Relaxed structures from a DFT study of the reaction SiH3CH3(g) → SiH2CH3* + H* (dissociative adsorption; SiH2CH3 goes to the C atom and H to the Si atom) at an atom of a step's edge and the lower terrace's nearest (bare Si and bare C) on otherwise H-covered 4H-SiC(000-1) with bilayer steps

They can include metastable forms and reference structures, such as a clean host or a free molecule. Learned potentials proposed many of the starting structures, and made any amorphous part.

A slab (C81H76Si81), relaxed in r2SCAN+rVV10 with the first 96 atoms held:
238
Lattice="12.2996 0 0 0 21.3035 0 0 0 25" pbc="T T F"
H 0 0 6
H 3.075 0 6
H 6.15 0 6
H 9.225 0 6
H 1.537 2.663 6
H 4.612 2.663 6
H 7.687 2.663 6
H 10.762 2.663 6
H 0 5.326 6
H 3.075 5.326 6
H 6.15 5.326 6
H 9.225 5.326 6
H 1.537 7.989 6
H 4.612 7.989 6
H 7.687 7.989 6
H 10.762 7.989 6
H 0 10.652 6
H 3.075 10.652 6
H 6.15 10.652 6
H 9.225 10.652 6
H 1.537 13.315 6
H 4.612 13.315 6
H 7.687 13.315 6
H 10.762 13.315 6
H 0 15.978 6
H 3.075 15.978 6
H 6.15 15.978 6
H 9.225 15.978 6
H 1.537 18.641 6
H 4.612 18.641 6
H 7.687 18.641 6
H 10.762 18.641 6
Si 0 0 7.49
Si 3.075 0 7.49
Si 6.15 0 7.49
Si 9.225 0 7.49
Si 1.537 2.663 7.49
Si 4.612 2.663 7.49
Si 7.687 2.663 7.49
Si 10.762 2.663 7.49
Si 0 5.326 7.49
Si 3.075 5.326 7.49
Si 6.15 5.326 7.49
Si 9.225 5.326 7.49
Si 1.537 7.989 7.49
Si 4.612 7.989 7.49
Si 7.687 7.989 7.49
Si 10.762 7.989 7.49
Si 0 10.652 7.49
Si 3.075 10.652 7.49
Si 6.15 10.652 7.49
Si 9.225 10.652 7.49
Si 1.537 13.315 7.49
Si 4.612 13.315 7.49
Si 7.687 13.315 7.49
Si 10.762 13.315 7.49
Si 0 15.978 7.49
Si 3.075 15.978 7.49
Si 6.15 15.978 7.49
Si 9.225 15.978 7.49
Si 1.537 18.641 7.49
Si 4.612 18.641 7.49
Si 7.687 18.641 7.49
Si 10.762 18.641 7.49
C 0 1.775 8.117
C 3.075 1.775 8.117
C 6.15 1.775 8.117
C 9.225 1.775 8.117
C 1.537 4.438 8.117
C 4.612 4.438 8.117
C 7.687 4.438 8.117
C 10.762 4.438 8.117
C 0 7.101 8.117
C 3.075 7.101 8.117
C 6.15 7.101 8.117
C 9.225 7.101 8.117
C 1.537 9.764 8.117
C 4.612 9.764 8.117
C 7.687 9.764 8.117
C 10.762 9.764 8.117
C 0 12.427 8.117
C 3.075 12.427 8.117
C 6.15 12.427 8.117
C 9.225 12.427 8.117
C 1.537 15.09 8.117
C 4.612 15.09 8.117
C 7.687 15.09 8.117
C 10.762 15.09 8.117
C 0 17.753 8.117
C 3.075 17.753 8.117
C 6.15 17.753 8.117
C 9.225 17.753 8.117
C 1.537 20.416 8.117
C 4.612 20.416 8.117
C 7.687 20.416 8.117
C 10.762 20.416 8.117
Si 0 1.779 10.002
Si 3.075 1.779 10.003
Si 6.15 1.78 10.003
Si 9.225 1.779 10.002
Si 1.538 4.441 9.998
Si 4.612 4.439 9.998
Si 7.689 4.44 9.996
Si 10.762 4.441 9.999
Si 0.001 7.104 10
Si 3.074 7.105 9.999
Si 6.152 7.099 10
Si 9.228 7.104 9.995
Si 1.536 9.763 9.998
Si 4.614 9.757 10.006
Si 7.685 9.757 10.006
Si 10.762 9.762 9.999
Si -0.001 12.423 9.998
Si 3.075 12.422 9.999
Si 6.149 12.422 9.998
Si 9.224 12.422 9.998
Si 1.537 15.089 10.008
Si 4.612 15.089 10.008
Si 7.687 15.089 10.008
Si 10.761 15.09 10.008
Si 0 17.747 10.014
Si 3.075 17.747 10.014
Si 6.15 17.747 10.014
Si 9.224 17.747 10.014
Si 1.538 20.422 9.986
Si 4.613 20.423 9.986
Si 7.687 20.423 9.986
Si 10.762 20.423 9.986
C 1.538 0.889 10.591
C 4.613 0.889 10.591
C 7.687 0.889 10.591
C 10.763 0.889 10.591
C 0 3.555 10.591
C 3.075 3.554 10.592
C 6.151 3.556 10.591
C 9.225 3.554 10.591
C 1.538 6.216 10.583
C 4.612 6.214 10.582
C 7.695 6.216 10.567
C 10.763 6.217 10.583
C -0.001 8.875 10.632
C 3.072 8.876 10.629
C 9.225 8.874 10.632
C 1.537 11.535 10.63
C 4.613 11.531 10.631
C 7.685 11.533 10.628
C 10.761 11.534 10.63
C -0.001 14.196 10.628
C 3.075 14.195 10.629
C 6.149 14.195 10.629
C 9.224 14.195 10.628
C 0 19.537 10.567
C 3.075 19.537 10.567
C 6.15 19.537 10.567
C 9.225 19.537 10.567
C 6.149 8.859 10.654
C 1.537 16.867 10.663
C 4.612 16.867 10.664
C 7.687 16.867 10.664
C 10.762 16.867 10.663
H 1.538 0.883 11.692
H 4.613 0.884 11.692
H 7.687 0.884 11.692
H 10.763 0.883 11.692
H 0 3.558 11.693
H 3.076 3.559 11.693
H 6.152 3.562 11.692
H 9.222 3.559 11.693
H 1.538 6.201 11.682
H 4.592 6.191 11.682
H 7.712 6.194 11.662
H 10.761 6.202 11.682
H 0 19.584 11.661
H 3.075 19.584 11.661
H 6.15 19.585 11.661
H 9.225 19.585 11.661
Si 3.062 8.874 12.507
Si 9.223 8.878 12.51
Si 12.298 8.872 12.512
Si 1.534 11.523 12.52
Si 4.611 11.517 12.521
Si 7.685 11.524 12.515
Si 10.76 11.521 12.52
Si 3.074 14.176 12.517
Si 6.148 14.176 12.517
Si 9.224 14.177 12.516
Si 12.298 14.177 12.516
Si 6.152 8.842 12.554
Si 1.537 16.845 12.564
Si 4.612 16.845 12.564
Si 7.686 16.845 12.564
Si 10.761 16.846 12.564
H 0 7.472 13.04
H 3.029 7.473 13.017
H 9.209 7.475 13.041
C 1.531 9.746 13.12
C 4.601 9.737 13.129
C 10.761 9.739 13.122
C 7.692 9.753 13.122
C 3.074 12.401 13.117
C 6.147 12.4 13.117
C 9.223 12.403 13.115
C 12.297 12.403 13.116
C 1.536 15.052 13.115
C 4.611 15.052 13.115
C 7.686 15.052 13.115
C 10.761 15.054 13.114
C -0.001 17.603 13.313
C 3.074 17.602 13.313
C 6.149 17.603 13.313
C 9.223 17.603 13.313
H 0 18.694 13.301
H 3.074 18.693 13.3
H 6.149 18.694 13.3
H 9.222 18.694 13.3
H 6.949 5.69 13.455
Si 6.164 6.873 13.906
H 4.78 6.366 14.131
H 1.535 9.744 14.219
H 10.761 9.742 14.221
H 4.574 9.751 14.229
H 7.713 9.771 14.22
H 3.073 12.408 14.217
H 6.151 12.406 14.217
H 9.22 12.409 14.216
H 12.298 12.41 14.217
H 1.536 15.041 14.215
H 4.611 15.04 14.216
H 7.687 15.04 14.216
H 10.761 15.042 14.215
H -0.001 17.303 14.369
H 3.074 17.303 14.37
H 6.148 17.304 14.37
H 9.224 17.303 14.369
H 7.912 7.676 15.488
C 6.858 7.406 15.576
H 6.319 8.264 15.983
H 6.778 6.588 16.295

A slab (C81H76Si81), relaxed in r2SCAN+rVV10 with the first 96 atoms held:
238
Lattice="12.2996 0 0 0 21.3035 0 0 0 25" pbc="T T F"
H 0 0 6
H 3.075 0 6
H 6.15 0 6
H 9.225 0 6
H 1.537 2.663 6
H 4.612 2.663 6
H 7.687 2.663 6
H 10.762 2.663 6
H 0 5.326 6
H 3.075 5.326 6
H 6.15 5.326 6
H 9.225 5.326 6
H 1.537 7.989 6
H 4.612 7.989 6
H 7.687 7.989 6
H 10.762 7.989 6
H 0 10.652 6
H 3.075 10.652 6
H 6.15 10.652 6
H 9.225 10.652 6
H 1.537 13.315 6
H 4.612 13.315 6
H 7.687 13.315 6
H 10.762 13.315 6
H 0 15.978 6
H 3.075 15.978 6
H 6.15 15.978 6
H 9.225 15.978 6
H 1.537 18.641 6
H 4.612 18.641 6
H 7.687 18.641 6
H 10.762 18.641 6
Si 0 0 7.49
Si 3.075 0 7.49
Si 6.15 0 7.49
Si 9.225 0 7.49
Si 1.537 2.663 7.49
Si 4.612 2.663 7.49
Si 7.687 2.663 7.49
Si 10.762 2.663 7.49
Si 0 5.326 7.49
Si 3.075 5.326 7.49
Si 6.15 5.326 7.49
Si 9.225 5.326 7.49
Si 1.537 7.989 7.49
Si 4.612 7.989 7.49
Si 7.687 7.989 7.49
Si 10.762 7.989 7.49
Si 0 10.652 7.49
Si 3.075 10.652 7.49
Si 6.15 10.652 7.49
Si 9.225 10.652 7.49
Si 1.537 13.315 7.49
Si 4.612 13.315 7.49
Si 7.687 13.315 7.49
Si 10.762 13.315 7.49
Si 0 15.978 7.49
Si 3.075 15.978 7.49
Si 6.15 15.978 7.49
Si 9.225 15.978 7.49
Si 1.537 18.641 7.49
Si 4.612 18.641 7.49
Si 7.687 18.641 7.49
Si 10.762 18.641 7.49
C 0 1.775 8.117
C 3.075 1.775 8.117
C 6.15 1.775 8.117
C 9.225 1.775 8.117
C 1.537 4.438 8.117
C 4.612 4.438 8.117
C 7.687 4.438 8.117
C 10.762 4.438 8.117
C 0 7.101 8.117
C 3.075 7.101 8.117
C 6.15 7.101 8.117
C 9.225 7.101 8.117
C 1.537 9.764 8.117
C 4.612 9.764 8.117
C 7.687 9.764 8.117
C 10.762 9.764 8.117
C 0 12.427 8.117
C 3.075 12.427 8.117
C 6.15 12.427 8.117
C 9.225 12.427 8.117
C 1.537 15.09 8.117
C 4.612 15.09 8.117
C 7.687 15.09 8.117
C 10.762 15.09 8.117
C 0 17.753 8.117
C 3.075 17.753 8.117
C 6.15 17.753 8.117
C 9.225 17.753 8.117
C 1.537 20.416 8.117
C 4.612 20.416 8.117
C 7.687 20.416 8.117
C 10.762 20.416 8.117
Si 0 1.779 10.002
Si 3.075 1.779 10.003
Si 6.15 1.78 10.003
Si 9.225 1.779 10.002
Si 1.537 4.441 9.999
Si 4.611 4.44 9.997
Si 7.688 4.439 9.997
Si 10.762 4.441 9.999
Si 0 7.104 10
Si 3.073 7.104 9.997
Si 6.15 7.099 9.999
Si 9.226 7.104 9.997
Si 1.537 9.762 9.999
Si 4.614 9.757 10.006
Si 7.685 9.757 10.006
Si 10.763 9.762 9.999
Si 0 12.424 9.998
Si 3.076 12.422 9.998
Si 6.15 12.422 9.998
Si 9.224 12.422 9.998
Si 1.538 15.09 10.008
Si 4.613 15.089 10.008
Si 7.687 15.089 10.008
Si 10.762 15.089 10.008
Si 0 17.747 10.014
Si 3.075 17.747 10.014
Si 6.15 17.747 10.014
Si 9.225 17.747 10.014
Si 1.538 20.423 9.986
Si 4.613 20.423 9.986
Si 7.687 20.423 9.986
Si 10.762 20.423 9.986
C 1.537 0.889 10.591
C 4.612 0.889 10.591
C 7.687 0.889 10.591
C 10.762 0.889 10.591
C 0 3.555 10.591
C 3.074 3.555 10.591
C 6.15 3.556 10.592
C 9.225 3.554 10.591
C 1.537 6.217 10.583
C 4.609 6.215 10.573
C 7.69 6.215 10.575
C 10.762 6.216 10.583
C 0 8.875 10.632
C 3.073 8.874 10.632
C 9.226 8.875 10.631
C 1.538 11.534 10.63
C 4.613 11.532 10.629
C 7.686 11.532 10.63
C 10.762 11.534 10.63
C 0 14.196 10.628
C 3.075 14.195 10.628
C 6.15 14.195 10.629
C 9.224 14.195 10.628
C 0 19.537 10.567
C 3.075 19.537 10.567
C 6.15 19.537 10.567
C 9.225 19.537 10.567
C 6.15 8.86 10.654
C 1.538 16.867 10.663
C 4.613 16.867 10.664
C 7.687 16.867 10.664
C 10.762 16.867 10.663
H 1.537 0.883 11.692
H 4.613 0.884 11.692
H 7.687 0.884 11.692
H 10.763 0.884 11.692
H 0 3.558 11.693
H 3.077 3.56 11.693
H 6.149 3.563 11.693
H 9.223 3.559 11.693
H 1.539 6.201 11.682
H 4.59 6.192 11.67
H 7.709 6.192 11.673
H 10.761 6.201 11.682
H 0 19.584 11.661
H 3.075 19.585 11.661
H 6.15 19.585 11.661
H 9.225 19.585 11.661
Si 0 8.873 12.512
Si 3.068 8.876 12.511
Si 9.233 8.876 12.51
Si 1.537 11.522 12.52
Si 4.613 11.521 12.518
Si 7.687 11.52 12.518
Si 10.763 11.523 12.52
Si 0 14.178 12.516
Si 3.075 14.177 12.516
Si 6.15 14.176 12.517
Si 9.225 14.177 12.516
Si 6.149 8.842 12.554
Si 1.538 16.846 12.564
Si 4.613 16.845 12.564
Si 7.687 16.845 12.564
Si 10.762 16.846 12.564
H 0 7.473 13.041
H 3.06 7.477 13.038
H 9.247 7.476 13.035
C 1.534 9.744 13.121
C 4.604 9.745 13.125
C 7.696 9.743 13.126
C 10.766 9.745 13.12
C 0 12.404 13.116
C 3.075 12.402 13.116
C 6.15 12.4 13.117
C 9.225 12.402 13.116
C 1.538 15.054 13.114
C 4.613 15.052 13.115
C 7.687 15.052 13.115
C 10.762 15.053 13.114
C 0 17.604 13.313
C 3.075 17.603 13.313
C 6.15 17.603 13.313
C 9.225 17.603 13.313
H 0 18.694 13.301
H 3.076 18.694 13.299
H 6.15 18.694 13.299
H 9.224 18.694 13.3
H 4.989 5.948 13.7
H 7.36 6.009 13.759
Si 6.147 6.865 13.893
H 1.536 9.744 14.22
H 10.764 9.744 14.22
H 4.583 9.765 14.224
H 7.718 9.763 14.225
H 0 12.411 14.217
H 3.077 12.409 14.216
H 6.15 12.406 14.217
H 9.224 12.409 14.217
H 1.538 15.041 14.215
H 4.612 15.04 14.216
H 7.688 15.041 14.216
H 10.762 15.041 14.215
H 0 17.303 14.369
H 3.075 17.303 14.369
H 6.15 17.304 14.37
H 9.225 17.304 14.37
C 6.084 7.48 15.675
H 5.174 8.051 15.866
H 6.94 8.115 15.911
H 6.096 6.632 16.362

A slab (C81H76Si81), relaxed in r2SCAN+rVV10 with the first 96 atoms held:
238
Lattice="12.2996 0 0 0 21.3035 0 0 0 25" pbc="T T F"
H 0 0 6
H 3.075 0 6
H 6.15 0 6
H 9.225 0 6
H 1.537 2.663 6
H 4.612 2.663 6
H 7.687 2.663 6
H 10.762 2.663 6
H 0 5.326 6
H 3.075 5.326 6
H 6.15 5.326 6
H 9.225 5.326 6
H 1.537 7.989 6
H 4.612 7.989 6
H 7.687 7.989 6
H 10.762 7.989 6
H 0 10.652 6
H 3.075 10.652 6
H 6.15 10.652 6
H 9.225 10.652 6
H 1.537 13.315 6
H 4.612 13.315 6
H 7.687 13.315 6
H 10.762 13.315 6
H 0 15.978 6
H 3.075 15.978 6
H 6.15 15.978 6
H 9.225 15.978 6
H 1.537 18.641 6
H 4.612 18.641 6
H 7.687 18.641 6
H 10.762 18.641 6
Si 0 0 7.49
Si 3.075 0 7.49
Si 6.15 0 7.49
Si 9.225 0 7.49
Si 1.537 2.663 7.49
Si 4.612 2.663 7.49
Si 7.687 2.663 7.49
Si 10.762 2.663 7.49
Si 0 5.326 7.49
Si 3.075 5.326 7.49
Si 6.15 5.326 7.49
Si 9.225 5.326 7.49
Si 1.537 7.989 7.49
Si 4.612 7.989 7.49
Si 7.687 7.989 7.49
Si 10.762 7.989 7.49
Si 0 10.652 7.49
Si 3.075 10.652 7.49
Si 6.15 10.652 7.49
Si 9.225 10.652 7.49
Si 1.537 13.315 7.49
Si 4.612 13.315 7.49
Si 7.687 13.315 7.49
Si 10.762 13.315 7.49
Si 0 15.978 7.49
Si 3.075 15.978 7.49
Si 6.15 15.978 7.49
Si 9.225 15.978 7.49
Si 1.537 18.641 7.49
Si 4.612 18.641 7.49
Si 7.687 18.641 7.49
Si 10.762 18.641 7.49
C 0 1.775 8.117
C 3.075 1.775 8.117
C 6.15 1.775 8.117
C 9.225 1.775 8.117
C 1.537 4.438 8.117
C 4.612 4.438 8.117
C 7.687 4.438 8.117
C 10.762 4.438 8.117
C 0 7.101 8.117
C 3.075 7.101 8.117
C 6.15 7.101 8.117
C 9.225 7.101 8.117
C 1.537 9.764 8.117
C 4.612 9.764 8.117
C 7.687 9.764 8.117
C 10.762 9.764 8.117
C 0 12.427 8.117
C 3.075 12.427 8.117
C 6.15 12.427 8.117
C 9.225 12.427 8.117
C 1.537 15.09 8.117
C 4.612 15.09 8.117
C 7.687 15.09 8.117
C 10.762 15.09 8.117
C 0 17.753 8.117
C 3.075 17.753 8.117
C 6.15 17.753 8.117
C 9.225 17.753 8.117
C 1.537 20.416 8.117
C 4.612 20.416 8.117
C 7.687 20.416 8.117
C 10.762 20.416 8.117
Si 0 1.779 10.002
Si 3.075 1.779 10.003
Si 6.15 1.778 10
Si 9.225 1.779 10.002
Si 1.537 4.442 9.999
Si 4.611 4.44 9.998
Si 7.69 4.439 9.997
Si 10.763 4.442 9.999
Si 0 7.105 10
Si 3.072 7.106 9.996
Si 6.15 7.1 9.999
Si 9.227 7.105 9.999
Si 1.536 9.764 9.998
Si 4.614 9.757 10.006
Si 7.685 9.756 10.007
Si 10.763 9.763 9.998
Si 0 12.424 9.998
Si 3.075 12.422 9.998
Si 6.15 12.421 9.999
Si 9.224 12.421 9.999
Si 1.538 15.09 10.008
Si 4.613 15.089 10.008
Si 7.687 15.089 10.008
Si 10.762 15.089 10.008
Si 0 17.747 10.014
Si 3.075 17.747 10.014
Si 6.15 17.747 10.014
Si 9.224 17.747 10.014
Si 1.537 20.422 9.986
Si 4.612 20.422 9.986
Si 7.687 20.422 9.986
Si 10.762 20.422 9.986
C 1.537 0.889 10.591
C 4.613 0.889 10.59
C 7.687 0.889 10.59
C 10.762 0.889 10.591
C 0 3.555 10.591
C 3.074 3.554 10.593
C 6.151 3.554 10.588
C 9.226 3.554 10.592
C 1.537 6.217 10.582
C 4.608 6.218 10.572
C 7.689 6.214 10.58
C 10.762 6.216 10.582
C 0 8.876 10.631
C 3.072 8.876 10.629
C 9.227 8.877 10.627
C 1.537 11.535 10.629
C 4.613 11.532 10.629
C 7.686 11.531 10.631
C 10.762 11.535 10.629
C 0 14.196 10.628
C 3.075 14.195 10.628
C 6.15 14.194 10.629
C 9.224 14.194 10.628
C 0 19.537 10.567
C 3.075 19.537 10.567
C 6.15 19.537 10.567
C 9.225 19.537 10.567
C 6.149 8.858 10.655
C 1.538 16.867 10.663
C 4.612 16.867 10.664
C 7.687 16.867 10.664
C 10.762 16.867 10.663
H 1.537 0.883 11.692
H 4.613 0.884 11.692
H 7.686 0.884 11.692
H 10.762 0.883 11.692
H 6.163 3.543 11.689
H 0 3.559 11.693
H 3.074 3.558 11.694
H 9.224 3.559 11.693
H 1.538 6.202 11.682
H 4.591 6.214 11.669
H 7.708 6.194 11.68
H 10.762 6.201 11.682
H 0 19.584 11.661
H 3.075 19.584 11.661
H 6.15 19.584 11.661
H 9.225 19.584 11.661
Si 0 8.876 12.512
Si 3.067 8.884 12.507
Si 9.237 8.875 12.506
Si 1.536 11.525 12.52
Si 4.612 11.52 12.519
Si 7.686 11.513 12.521
Si 10.764 11.524 12.52
Si 0 14.179 12.516
Si 3.075 14.177 12.516
Si 6.15 14.173 12.517
Si 9.224 14.175 12.517
Si 6.143 8.835 12.556
Si 1.538 16.846 12.564
Si 4.613 16.844 12.564
Si 7.687 16.844 12.564
Si 10.761 16.845 12.564
H 0.001 7.475 13.041
H 3.05 7.483 13.027
H 9.279 7.473 13.012
C 1.533 9.747 13.12
C 4.602 9.745 13.123
C 7.696 9.732 13.127
C 10.767 9.748 13.119
C 0 12.406 13.116
C 3.075 12.403 13.115
C 6.15 12.397 13.118
C 9.223 12.4 13.116
C 1.538 15.055 13.114
C 4.613 15.051 13.115
C 7.687 15.051 13.115
C 10.761 15.053 13.114
H 5.185 4.767 13.225
C 0 17.603 13.313
C 3.076 17.603 13.313
C 6.15 17.603 13.313
C 9.224 17.603 13.313
H 3.078 18.694 13.301
H 6.15 18.693 13.3
H 9.223 18.693 13.301
H 12.298 18.694 13.301
C 5.006 5.47 14.039
H 3.964 5.785 13.997
H 7.574 6.32 14.026
Si 6.211 6.918 13.982
H 1.537 9.746 14.219
H 7.717 9.745 14.226
H 10.762 9.745 14.218
H 4.584 9.753 14.222
H 0 12.412 14.217
H 3.076 12.409 14.216
H 6.149 12.404 14.218
H 9.224 12.407 14.217
H 1.538 15.042 14.215
H 4.612 15.039 14.216
H 7.687 15.039 14.216
H 10.762 15.041 14.215
H 0 17.302 14.369
H 3.075 17.303 14.369
H 6.15 17.303 14.37
H 9.225 17.302 14.369
H 5.167 4.937 14.979
H 6.062 7.655 15.28
